Relaxed structures: P-3m1 Ta2C(10-10) on Fd-3m C(111)

5 cells of Ta2C(10-10) on 14 of C(111), with [0001] along [10-1]; the film is strained by +4.7% and −4.2% in the plane and −0.2% along its normal. The learned potential PET-MAD placed the film on the substrate, for up to three pairs of terminations. DFT then relaxed up to 6 Å on each side of the interface, with the rest of the substrate held and the rest of the film rigid, and the same atoms of each slab alone.

The strained slab of P-3m1 Ta2C(10-10) alone (25 C and 50 Ta atoms), relaxed in r2SCAN+rVV10:
75
Lattice="-5.0329 0 0 1.2582 -15.2552 0 0 0 25.6" pbc="T T F"
Ta 0.097 -14.683 6.651
Ta -0.155 -11.632 6.651
Ta -0.406 -8.581 6.651
Ta -0.658 -5.53 6.651
Ta -0.909 -2.48 6.651
Ta -2.622 -13.225 7.512
Ta -2.874 -10.174 7.512
Ta -3.126 -7.123 7.512
Ta -3.377 -4.072 7.512
Ta -3.629 -1.021 7.512
C -1.164 -14.675 8.35
C -1.415 -11.623 8.35
C -1.667 -8.572 8.35
C -1.919 -5.521 8.35
C -2.17 -2.47 8.35
Ta 0.033 -13.067 9.222
Ta -0.218 -10.016 9.221
Ta -0.47 -6.965 9.221
Ta -0.722 -3.914 9.222
Ta -0.973 -0.863 9.221
Ta -2.337 -14.72 10.191
Ta -2.589 -11.669 10.192
Ta -2.84 -8.618 10.192
Ta -3.092 -5.567 10.192
Ta -3.344 -2.516 10.192
C -1.191 -13.094 11.063
C -1.443 -10.043 11.063
C -1.694 -6.992 11.063
C -1.946 -3.941 11.063
C -2.198 -0.89 11.063
Ta 0.233 -14.51 11.914
Ta -0.019 -11.459 11.914
Ta -0.271 -8.408 11.914
Ta -0.522 -5.357 11.914
Ta -0.774 -2.306 11.914
Ta -2.44 -13.166 12.875
Ta -2.691 -10.115 12.875
Ta -2.943 -7.064 12.875
Ta -3.195 -4.013 12.875
Ta -3.446 -0.962 12.875
C -1.04 -14.602 13.735
C -1.291 -11.551 13.735
C -1.543 -8.5 13.735
C -1.794 -5.449 13.735
C -2.046 -2.398 13.735
Ta 0.147 -12.97 14.579
Ta -0.105 -9.919 14.579
Ta -0.356 -6.868 14.579
Ta -0.608 -3.817 14.579
Ta -0.86 -0.765 14.579
Ta -2.251 -14.668 15.541
Ta -2.503 -11.617 15.541
Ta -2.754 -8.566 15.541
Ta -3.006 -5.515 15.541
Ta -3.258 -2.464 15.541
C -1.057 -13.033 16.43
C -1.309 -9.982 16.43
C -1.56 -6.931 16.43
C -1.812 -3.88 16.43
C -2.063 -0.829 16.43
Ta 0.343 -14.447 17.311
Ta 0.091 -11.396 17.311
Ta -0.161 -8.345 17.311
Ta -0.412 -5.294 17.311
Ta -0.664 -2.243 17.311
Ta -2.175 -13.089 18.254
Ta -2.427 -10.037 18.254
Ta -2.679 -6.986 18.254
Ta -2.93 -3.935 18.254
Ta -3.182 -0.884 18.254
C -0.939 -14.531 18.933
C -1.191 -11.48 18.933
C -1.443 -8.429 18.933
C -1.694 -5.378 18.933
C -1.946 -2.327 18.933

The interface (221 C, 14 H and 50 Ta atoms), relaxed in r2SCAN+rVV10:
285
Lattice="-5.0329 0 0 1.2582 -15.2552 0 0 0 40.96" pbc="T T F"
H -2.515 -14.529 6.655
H 0.002 -14.529 6.655
H -3.773 -12.35 6.655
H -1.257 -12.35 6.655
H -2.515 -10.17 6.655
H 0.002 -10.17 6.655
H -3.773 -7.991 6.655
H -1.257 -7.991 6.655
H -2.515 -5.812 6.655
H 0.002 -5.812 6.655
H -3.773 -3.632 6.655
H -1.257 -3.632 6.655
H -2.515 -1.453 6.655
H 0.002 -1.453 6.655
C -2.516 -14.529 7.755
C 0 -14.529 7.755
C -3.774 -12.35 7.755
C -1.258 -12.35 7.755
C -2.516 -10.171 7.755
C 0 -10.171 7.755
C -3.774 -7.991 7.755
C -1.258 -7.991 7.755
C -2.516 -5.812 7.755
C 0 -5.812 7.755
C -3.774 -3.633 7.755
C -1.258 -3.633 7.755
C -2.516 -1.453 7.755
C 0 -1.453 7.755
C -3.774 -13.803 8.239
C -1.258 -13.803 8.239
C -2.516 -11.624 8.239
C 0.001 -11.624 8.239
C -3.774 -9.444 8.239
C -1.258 -9.444 8.239
C -2.516 -7.265 8.239
C 0.001 -7.265 8.239
C -3.774 -5.086 8.239
C -1.258 -5.086 8.239
C -2.516 -2.906 8.239
C 0.001 -2.906 8.239
C -3.774 -0.727 8.239
C -1.258 -0.727 8.239
C -3.775 -13.803 9.781
C -1.258 -13.803 9.781
C -2.516 -11.623 9.781
C 0 -11.623 9.781
C -3.775 -9.444 9.781
C -1.258 -9.444 9.781
C -2.516 -7.265 9.781
C 0 -7.265 9.781
C -3.775 -5.085 9.781
C -1.258 -5.085 9.781
C -2.516 -2.906 9.781
C 0 -2.906 9.781
C -3.775 -0.727 9.781
C -1.258 -0.727 9.781
C -2.516 -13.076 10.294
C 0 -13.076 10.294
C -3.774 -10.897 10.294
C -1.258 -10.897 10.294
C -2.516 -8.718 10.294
C 0 -8.718 10.294
C -3.774 -6.538 10.294
C -1.258 -6.538 10.294
C -2.516 -4.359 10.294
C 0 -4.359 10.294
C -3.774 -2.18 10.294
C -1.258 -2.18 10.294
C -2.516 0 10.294
C 0 0 10.294
C -2.517 -13.076 11.831
C 0 -13.076 11.831
C -3.775 -10.897 11.831
C -1.258 -10.897 11.831
C -2.517 -8.717 11.831
C 0 -8.717 11.831
C -3.775 -6.538 11.831
C -1.258 -6.538 11.831
C -2.517 -4.359 11.831
C 0 -4.359 11.831
C -3.775 -2.179 11.831
C -1.258 -2.179 11.831
C -2.517 0 11.831
C 0 0 11.831
C -2.517 -14.529 12.345
C 0 -14.529 12.345
C -3.775 -12.349 12.345
C -1.258 -12.349 12.345
C -2.517 -10.17 12.345
C 0 -10.17 12.345
C -3.775 -7.991 12.345
C -1.258 -7.991 12.345
C -2.517 -5.811 12.345
C 0 -5.811 12.345
C -3.775 -3.632 12.345
C -1.258 -3.632 12.345
C -2.517 -1.453 12.345
C 0 -1.453 12.345
C -2.517 -14.529 13.886
C 0 -14.529 13.886
C -3.775 -12.349 13.886
C -1.258 -12.349 13.886
C -2.517 -10.17 13.886
C 0 -10.17 13.886
C -3.775 -7.991 13.886
C -1.258 -7.991 13.886
C -2.517 -5.811 13.886
C 0 -5.811 13.886
C -3.775 -3.632 13.886
C -1.258 -3.632 13.886
C -2.517 -1.453 13.886
C 0 -1.453 13.886
C -3.775 -13.802 14.4
C -1.258 -13.802 14.4
C -2.517 -11.623 14.4
C 0 -11.623 14.4
C -3.775 -9.444 14.4
C -1.258 -9.444 14.4
C -2.517 -7.264 14.4
C 0 -7.264 14.4
C -3.775 -5.085 14.4
C -1.258 -5.085 14.4
C -2.517 -2.906 14.4
C 0 -2.906 14.4
C -3.775 -0.726 14.4
C -1.258 -0.726 14.4
C -3.775 -13.802 15.941
C -1.258 -13.802 15.941
C -2.517 -11.623 15.941
C 0 -11.623 15.941
C -3.775 -9.444 15.941
C -1.258 -9.444 15.941
C -2.517 -7.264 15.941
C 0 -7.264 15.941
C -3.775 -5.085 15.941
C -1.258 -5.085 15.941
C -2.517 -2.906 15.941
C 0 -2.906 15.941
C -3.775 -0.726 15.941
C -1.258 -0.726 15.941
C -2.517 -13.076 16.454
C 0 -13.076 16.454
C -3.775 -10.897 16.454
C -1.258 -10.897 16.454
C -2.517 -8.717 16.454
C 0 -8.717 16.454
C -3.775 -6.538 16.454
C -1.258 -6.538 16.454
C -2.517 -4.359 16.454
C 0 -4.359 16.454
C -3.775 -2.179 16.454
C -1.258 -2.179 16.454
C -2.517 0 16.454
C 0 0 16.454
C -2.508 -13.072 18.002
C 0.01 -13.075 17.991
C -3.777 -10.895 18.011
C -1.264 -10.896 18.01
C -2.529 -8.718 18.006
C -0.01 -8.719 18.007
C -3.787 -6.54 17.999
C -1.275 -6.538 17.99
C -2.515 -4.358 18.005
C 0.006 -4.359 17.996
C -3.767 -2.179 17.996
C -1.248 -2.178 18.008
C -5.021 -0.001 17.994
C -2.509 -0.004 17.987
C -2.499 -14.528 18.504
C 0.005 -14.531 18.48
C -1.244 -12.351 18.499
C -3.764 -12.345 18.524
C -2.53 -10.169 18.525
C -0.01 -10.171 18.5
C -3.789 -7.993 18.521
C -1.277 -7.989 18.507
C -2.535 -5.808 18.516
C -0.019 -5.814 18.481
C -3.764 -3.626 18.506
C -1.244 -3.634 18.485
C -2.509 -1.459 18.507
C 0.018 -1.449 18.518
C 0.006 -14.541 20.001
C -0.042 -5.816 20.001
C -2.481 -14.531 20.064
C -3.751 -12.352 20.098
C -1.228 -12.355 20.052
C -2.535 -10.164 20.123
C -0.009 -10.172 20.096
C -3.82 -7.993 20.105
C -1.28 -7.989 20.056
C -2.559 -5.796 20.086
C -3.766 -3.615 20.077
C -1.256 -3.633 20.093
C -2.484 -1.465 20.067
C 0.015 -1.448 20.094
C -3.769 -13.839 20.529
C -1.226 -13.8 20.519
C -3.847 -5.07 20.543
C -1.288 -5.097 20.539
C -2.487 -2.917 20.539
C -1.243 -0.719 20.549
C -2.467 -11.642 20.603
C 0.02 -11.63 20.588
C -3.81 -9.443 20.573
C -1.294 -9.425 20.553
C -2.558 -7.255 20.588
C -0.043 -7.249 20.56
C 0.033 -2.884 20.559
C -3.731 -0.721 20.593
C 1.077 -13.995 21.986
C -4.205 -4.983 21.983
C -2.194 -11.63 22.085
C -2.492 -7.266 22.07
C -3.541 -0.725 22.088
Ta -0.901 -3.709 22.415
Ta -0.331 -9.892 22.455
Ta -0.545 -6.664 22.665
Ta -1.409 -0.385 22.716
Ta -0.317 -12.628 22.772
Ta -2.704 -14.097 23.569
Ta -3.728 -1.9 23.699
Ta -3.085 -8.078 23.768
Ta -3.335 -4.986 23.761
Ta -2.862 -11.029 23.854
C 0.679 -9.651 24.541
C 0.182 -3.575 24.467
C -0.096 -0.47 24.547
C 0.957 -12.675 24.566
C 0.541 -6.617 24.556
Ta -1.235 -2.147 25.33
Ta -0.216 -14.305 25.43
Ta -0.458 -11.247 25.427
Ta -0.683 -8.245 25.361
Ta -0.902 -5.199 25.385
Ta -2.871 -12.664 26.394
Ta -3.109 -9.603 26.427
Ta -3.343 -6.549 26.421
Ta -3.638 -3.498 26.376
Ta -3.892 -0.453 26.361
C 0.996 -14.291 27.246
C 0.744 -11.24 27.246
C 0.492 -8.189 27.246
C 0.241 -5.138 27.246
C -0.011 -2.087 27.246
Ta -0.402 -12.858 28.107
Ta -0.654 -9.807 28.107
Ta -0.906 -6.756 28.107
Ta -1.157 -3.705 28.107
Ta -1.409 -0.654 28.107
Ta -2.763 -14.202 29.068
Ta -3.014 -11.151 29.068
Ta -3.266 -8.1 29.068
Ta -3.518 -5.048 29.068
Ta -3.769 -1.997 29.068
C 0.843 -12.785 29.924
C 0.591 -9.734 29.924
C 0.339 -6.683 29.924
C 0.088 -3.632 29.924
C -0.164 -0.581 29.924
Ta -0.318 -14.417 30.752
Ta -0.57 -11.366 30.752
Ta -0.821 -8.315 30.752
Ta -1.073 -5.264 30.752
Ta -1.325 -2.213 30.752
Ta -2.993 -12.71 31.773
Ta -3.245 -9.659 31.773
Ta -3.497 -6.608 31.773
Ta -3.748 -3.557 31.773
Ta -4 -0.506 31.773
C 0.84 -14.338 32.607
C 0.588 -11.287 32.607
C 0.337 -8.236 32.607
C 0.085 -5.185 32.607
C -0.166 -2.134 32.607
Ta -0.606 -12.919 33.434
Ta -0.858 -9.868 33.434
Ta -1.109 -6.817 33.434
Ta -1.361 -3.766 33.434
Ta -1.612 -0.715 33.434
Ta -2.941 -14.36 34.315
Ta -3.193 -11.309 34.315
Ta -3.444 -8.258 34.315
Ta -3.696 -5.207 34.315
Ta -3.948 -2.156 34.315

The strained slab of P-3m1 Ta2C(10-10) alone (25 C and 50 Ta atoms), relaxed in r2SCAN+rVV10:
75
Lattice="-5.0329 0 0 1.2582 -15.2552 0 0 0 25.6" pbc="T T F"
C 1.126 -14.017 6.652
C 0.874 -10.966 6.652
C 0.623 -7.915 6.652
C 0.371 -4.864 6.652
C 0.12 -1.813 6.652
Ta -0.135 -12.573 7.331
Ta -0.386 -9.522 7.331
Ta -0.638 -6.471 7.331
Ta -0.89 -3.42 7.331
Ta -1.141 -0.369 7.331
Ta -2.652 -13.967 8.26
Ta -2.904 -10.916 8.26
Ta -3.156 -7.865 8.26
Ta -3.407 -4.814 8.26
Ta -3.659 -1.763 8.26
C 1.008 -12.542 9.16
C 0.756 -9.491 9.16
C 0.504 -6.44 9.16
C 0.253 -3.389 9.16
C 0.001 -0.338 9.16
Ta -0.177 -14.179 10.037
Ta -0.429 -11.128 10.037
Ta -0.681 -8.077 10.037
Ta -0.932 -5.026 10.037
Ta -1.184 -1.975 10.037
Ta -2.835 -12.501 11.006
Ta -3.086 -9.45 11.006
Ta -3.338 -6.398 11.006
Ta -3.589 -3.348 11.006
Ta -3.841 -0.296 11.006
C 1.028 -14.141 11.865
C 0.777 -11.09 11.865
C 0.525 -8.039 11.865
C 0.273 -4.988 11.865
C 0.022 -1.937 11.865
Ta -0.37 -12.708 12.727
Ta -0.622 -9.657 12.727
Ta -0.873 -6.606 12.727
Ta -1.125 -3.555 12.727
Ta -1.376 -0.503 12.727
Ta -2.73 -14.051 13.687
Ta -2.982 -11.001 13.687
Ta -3.233 -7.949 13.687
Ta -3.485 -4.898 13.687
Ta -3.737 -1.847 13.687
C 0.875 -12.635 14.544
C 0.624 -9.584 14.544
C 0.372 -6.533 14.544
C 0.12 -3.482 14.544
C -0.131 -0.431 14.544
Ta -0.286 -14.267 15.372
Ta -0.537 -11.216 15.372
Ta -0.789 -8.165 15.372
Ta -1.04 -5.114 15.372
Ta -1.292 -2.063 15.372
Ta -2.961 -12.56 16.392
Ta -3.212 -9.509 16.392
Ta -3.464 -6.458 16.392
Ta -3.716 -3.407 16.392
Ta -3.967 -0.356 16.392
C 0.873 -14.188 17.227
C 0.621 -11.137 17.227
C 0.369 -8.085 17.227
C 0.118 -5.034 17.227
C -0.134 -1.983 17.227
Ta -0.573 -12.769 18.053
Ta -0.825 -9.718 18.053
Ta -1.077 -6.667 18.053
Ta -1.328 -3.616 18.053
Ta -1.58 -0.565 18.053
Ta -2.909 -14.21 18.935
Ta -3.16 -11.159 18.935
Ta -3.412 -8.108 18.935
Ta -3.663 -5.057 18.935
Ta -3.915 -2.006 18.935

The interface (221 C, 14 H and 50 Ta atoms), relaxed in r2SCAN+rVV10:
285
Lattice="-5.0329 0 0 1.2582 -15.2552 0 0 0 40.96" pbc="T T F"
H -2.515 -14.529 6.515
H 0.002 -14.529 6.515
H -3.773 -12.35 6.515
H -1.257 -12.35 6.515
H -2.515 -10.17 6.515
H 0.002 -10.17 6.515
H -3.773 -7.991 6.515
H -1.257 -7.991 6.515
H -2.515 -5.812 6.515
H 0.002 -5.812 6.515
H -3.773 -3.632 6.515
H -1.257 -3.632 6.515
H -2.515 -1.453 6.515
H 0.002 -1.453 6.515
C -2.516 -14.529 7.615
C 0 -14.529 7.615
C -3.774 -12.35 7.615
C -1.258 -12.35 7.615
C -2.516 -10.171 7.615
C 0 -10.171 7.615
C -3.774 -7.991 7.615
C -1.258 -7.991 7.615
C -2.516 -5.812 7.615
C 0 -5.812 7.615
C -3.774 -3.633 7.615
C -1.258 -3.633 7.615
C -2.516 -1.453 7.615
C 0 -1.453 7.615
C -3.774 -13.803 8.099
C -1.258 -13.803 8.099
C -2.516 -11.624 8.099
C 0.001 -11.624 8.099
C -3.774 -9.444 8.099
C -1.258 -9.444 8.099
C -2.516 -7.265 8.099
C 0.001 -7.265 8.099
C -3.774 -5.086 8.099
C -1.258 -5.086 8.099
C -2.516 -2.906 8.099
C 0.001 -2.906 8.099
C -3.774 -0.727 8.099
C -1.258 -0.727 8.099
C -3.775 -13.803 9.641
C -1.258 -13.803 9.641
C -2.516 -11.623 9.641
C 0 -11.623 9.641
C -3.775 -9.444 9.641
C -1.258 -9.444 9.641
C -2.516 -7.265 9.641
C 0 -7.265 9.641
C -3.775 -5.085 9.641
C -1.258 -5.085 9.641
C -2.516 -2.906 9.641
C 0 -2.906 9.641
C -3.775 -0.727 9.641
C -1.258 -0.727 9.641
C -2.516 -13.076 10.153
C 0 -13.076 10.153
C -3.774 -10.897 10.153
C -1.258 -10.897 10.153
C -2.516 -8.718 10.153
C 0 -8.718 10.153
C -3.774 -6.538 10.153
C -1.258 -6.538 10.153
C -2.516 -4.359 10.153
C 0 -4.359 10.153
C -3.774 -2.18 10.153
C -1.258 -2.18 10.153
C -2.516 0 10.153
C 0 0 10.153
C -2.517 -13.076 11.691
C 0 -13.076 11.691
C -3.775 -10.897 11.691
C -1.258 -10.897 11.691
C -2.517 -8.717 11.691
C 0 -8.717 11.691
C -3.775 -6.538 11.691
C -1.258 -6.538 11.691
C -2.517 -4.359 11.691
C 0 -4.359 11.691
C -3.775 -2.179 11.691
C -1.258 -2.179 11.691
C -2.517 0 11.691
C 0 0 11.691
C -2.517 -14.529 12.205
C 0 -14.529 12.205
C -3.775 -12.349 12.205
C -1.258 -12.349 12.205
C -2.517 -10.17 12.205
C 0 -10.17 12.205
C -3.775 -7.991 12.205
C -1.258 -7.991 12.205
C -2.517 -5.811 12.205
C 0 -5.811 12.205
C -3.775 -3.632 12.205
C -1.258 -3.632 12.205
C -2.517 -1.453 12.205
C 0 -1.453 12.205
C -2.517 -14.529 13.746
C 0 -14.529 13.746
C -3.775 -12.349 13.746
C -1.258 -12.349 13.746
C -2.517 -10.17 13.746
C 0 -10.17 13.746
C -3.775 -7.991 13.746
C -1.258 -7.991 13.746
C -2.517 -5.811 13.746
C 0 -5.811 13.746
C -3.775 -3.632 13.746
C -1.258 -3.632 13.746
C -2.517 -1.453 13.746
C 0 -1.453 13.746
C -3.775 -13.802 14.259
C -1.258 -13.802 14.259
C -2.517 -11.623 14.259
C 0 -11.623 14.259
C -3.775 -9.444 14.259
C -1.258 -9.444 14.259
C -2.517 -7.264 14.259
C 0 -7.264 14.259
C -3.775 -5.085 14.259
C -1.258 -5.085 14.259
C -2.517 -2.906 14.259
C 0 -2.906 14.259
C -3.775 -0.726 14.259
C -1.258 -0.726 14.259
C -3.775 -13.802 15.8
C -1.258 -13.802 15.8
C -2.517 -11.623 15.8
C 0 -11.623 15.8
C -3.775 -9.444 15.8
C -1.258 -9.444 15.8
C -2.517 -7.264 15.8
C 0 -7.264 15.8
C -3.775 -5.085 15.8
C -1.258 -5.085 15.8
C -2.517 -2.906 15.8
C 0 -2.906 15.8
C -3.775 -0.726 15.8
C -1.258 -0.726 15.8
C -2.517 -13.076 16.314
C 0 -13.076 16.314
C -3.775 -10.897 16.314
C -1.258 -10.897 16.314
C -2.517 -8.717 16.314
C 0 -8.717 16.314
C -3.775 -6.538 16.314
C -1.258 -6.538 16.314
C -2.517 -4.359 16.314
C 0 -4.359 16.314
C -3.775 -2.179 16.314
C -1.258 -2.179 16.314
C -2.517 0 16.314
C 0 0 16.314
C -2.513 -13.076 17.855
C -0.003 -13.08 17.867
C -3.788 -10.898 17.857
C -1.265 -10.893 17.862
C -2.517 -8.714 17.863
C -0.005 -8.714 17.868
C -3.773 -6.539 17.853
C -1.255 -6.542 17.859
C -2.511 -4.357 17.858
C 0 -4.362 17.857
C -3.765 -2.18 17.87
C -1.249 -2.178 17.875
C -2.511 -0.007 17.875
C -0.003 0 17.875
C -3.78 -12.354 18.344
C -2.508 -5.807 18.333
C -0.001 -5.816 18.342
C -2.513 -14.527 18.353
C -0.011 -14.533 18.392
C -1.255 -12.342 18.353
C -2.534 -10.17 18.351
C -0.016 -10.167 18.368
C -3.778 -7.982 18.356
C -1.254 -7.995 18.389
C -3.776 -3.636 18.353
C -1.25 -3.635 18.355
C -2.497 -1.461 18.39
C 0.009 -1.454 18.376
C -2.512 -14.521 19.908
C -3.793 -12.352 19.903
C -2.537 -10.161 19.894
C -3.78 -7.976 19.913
C -2.495 -5.808 19.924
C -3.761 -3.641 19.898
C -1.258 -12.334 19.973
C -0.032 -10.168 20.004
C -1.252 -8.002 20.009
C 0.001 -5.824 19.951
C -1.244 -3.639 20.036
C -2.482 -1.473 20.008
C 0.02 -1.452 19.964
C -0.011 -14.529 20.055
C -1.241 -5.089 20.216
C 0.007 -11.626 20.317
C -3.774 -13.807 20.43
C -1.293 -13.776 20.401
C -2.549 -11.621 20.41
C -1.314 -9.467 20.447
C -3.809 -9.407 20.406
C -2.492 -7.248 20.384
C -3.768 -5.115 20.4
C -2.527 -2.951 20.427
C -3.732 -0.705 20.39
C 0.009 -7.258 20.465
C 0.044 -2.911 20.483
C -1.222 -0.737 20.462
Ta -2.831 -13.05 22.245
Ta -2.844 -10.095 22.235
Ta -3.501 -7.098 22.256
Ta -3.711 -3.897 22.266
Ta -4.248 -1.053 22.404
C -1.683 -14.57 23.046
C -2.318 -5.385 23.009
C -1.996 -8.391 23.1
C -2.675 -2.28 23.097
C -1.588 -11.481 23.157
Ta -0.387 -12.94 23.94
Ta -0.965 -6.744 23.916
Ta -1.261 -3.701 23.891
Ta -1.606 -0.675 23.882
Ta -0.594 -9.809 23.987
Ta -3.006 -11.517 24.939
Ta -3.273 -8.476 24.94
Ta -3.576 -5.433 24.929
Ta -2.865 -14.577 24.954
Ta -3.873 -2.403 24.996
C -1.6 -12.948 25.766
C -1.822 -9.883 25.786
C -2.11 -6.825 25.769
C -2.376 -3.791 25.762
C -2.678 -0.736 25.783
Ta -0.215 -14.37 26.636
Ta -0.425 -11.311 26.644
Ta -0.688 -8.231 26.637
Ta -0.951 -5.177 26.618
Ta -1.224 -2.129 26.628
Ta -2.825 -12.971 27.621
Ta -3.076 -9.92 27.621
Ta -3.328 -6.869 27.621
Ta -3.58 -3.818 27.621
Ta -3.831 -0.767 27.621
C -1.424 -14.407 28.481
C -1.676 -11.356 28.481
C -1.928 -8.305 28.481
C -2.179 -5.254 28.481
C -2.431 -2.203 28.481
Ta -0.278 -12.789 29.343
Ta -0.53 -9.738 29.343
Ta -0.781 -6.687 29.343
Ta -1.033 -3.636 29.343
Ta -1.285 -0.585 29.343
Ta -2.659 -14.473 30.328
Ta -2.91 -11.422 30.328
Ta -3.162 -8.371 30.328
Ta -3.414 -5.32 30.328
Ta -3.665 -2.269 30.328
C -1.508 -12.842 31.182
C -1.76 -9.791 31.182
C -2.011 -6.74 31.182
C -2.263 -3.689 31.182
C -2.514 -0.638 31.182
Ta -0.029 -14.27 31.962
Ta -0.281 -11.219 31.962
Ta -0.532 -8.168 31.962
Ta -0.784 -5.117 31.962
Ta -1.036 -2.066 31.962
Ta -2.63 -12.905 33.039
Ta -2.881 -9.854 33.039
Ta -3.133 -6.803 33.039
Ta -3.384 -3.752 33.039
Ta -3.636 -0.701 33.039
C -1.255 -14.281 33.931
C -1.506 -11.23 33.931
C -1.758 -8.179 33.931
C -2.01 -5.128 33.931
C -2.261 -2.077 33.931
Ta -0.081 -12.627 34.454
Ta -0.333 -9.576 34.454
Ta -0.584 -6.525 34.454
Ta -0.836 -3.474 34.454
Ta -1.087 -0.423 34.454

The strained slab of P-3m1 Ta2C(10-10) alone (25 C and 50 Ta atoms), relaxed in r2SCAN+rVV10:
75
Lattice="-5.0329 0 0 1.2582 -15.2552 0 0 0 25.6" pbc="T T F"
Ta -3.087 -13.165 6.783
Ta -3.338 -10.114 6.783
Ta -3.59 -7.063 6.783
Ta -3.842 -4.012 6.783
Ta -4.093 -0.961 6.783
C -1.645 -14.555 7.318
C -1.896 -11.504 7.318
C -2.148 -8.453 7.318
C -2.399 -5.402 7.318
C -2.651 -2.351 7.318
Ta -0.529 -12.878 8.212
Ta -0.781 -9.827 8.212
Ta -1.032 -6.776 8.212
Ta -1.284 -3.725 8.212
Ta -1.536 -0.674 8.212
Ta -2.863 -14.584 9.285
Ta -3.115 -11.533 9.285
Ta -3.366 -8.482 9.285
Ta -3.618 -5.431 9.285
Ta -3.869 -2.38 9.285
C -1.652 -12.954 10.1
C -1.903 -9.903 10.1
C -2.155 -6.852 10.1
C -2.407 -3.801 10.1
C -2.658 -0.75 10.1
Ta -0.247 -14.37 10.953
Ta -0.498 -11.319 10.953
Ta -0.75 -8.268 10.953
Ta -1.002 -5.217 10.953
Ta -1.253 -2.166 10.953
Ta -2.876 -12.988 11.94
Ta -3.128 -9.937 11.94
Ta -3.38 -6.886 11.94
Ta -3.631 -3.835 11.94
Ta -3.883 -0.784 11.94
C -1.476 -14.424 12.8
C -1.728 -11.373 12.8
C -1.979 -8.322 12.8
C -2.231 -5.271 12.8
C -2.483 -2.22 12.8
Ta -0.33 -12.806 13.662
Ta -0.581 -9.755 13.662
Ta -0.833 -6.704 13.662
Ta -1.085 -3.653 13.662
Ta -1.336 -0.602 13.662
Ta -2.71 -14.49 14.648
Ta -2.962 -11.439 14.648
Ta -3.213 -8.388 14.648
Ta -3.465 -5.337 14.648
Ta -3.717 -2.286 14.648
C -1.559 -12.859 15.501
C -1.811 -9.808 15.501
C -2.063 -6.757 15.501
C -2.314 -3.706 15.501
C -2.566 -0.655 15.501
Ta -0.08 -14.287 16.281
Ta -0.332 -11.236 16.281
Ta -0.584 -8.185 16.281
Ta -0.835 -5.134 16.281
Ta -1.087 -2.083 16.281
Ta -2.681 -12.922 17.358
Ta -2.933 -9.871 17.358
Ta -3.184 -6.82 17.358
Ta -3.436 -3.769 17.358
Ta -3.688 -0.718 17.358
C -1.306 -14.298 18.25
C -1.558 -11.247 18.25
C -1.81 -8.196 18.25
C -2.061 -5.145 18.25
C -2.313 -2.094 18.25
Ta -0.132 -12.644 18.773
Ta -0.384 -9.593 18.773
Ta -0.636 -6.542 18.773
Ta -0.887 -3.491 18.773
Ta -1.139 -0.44 18.773
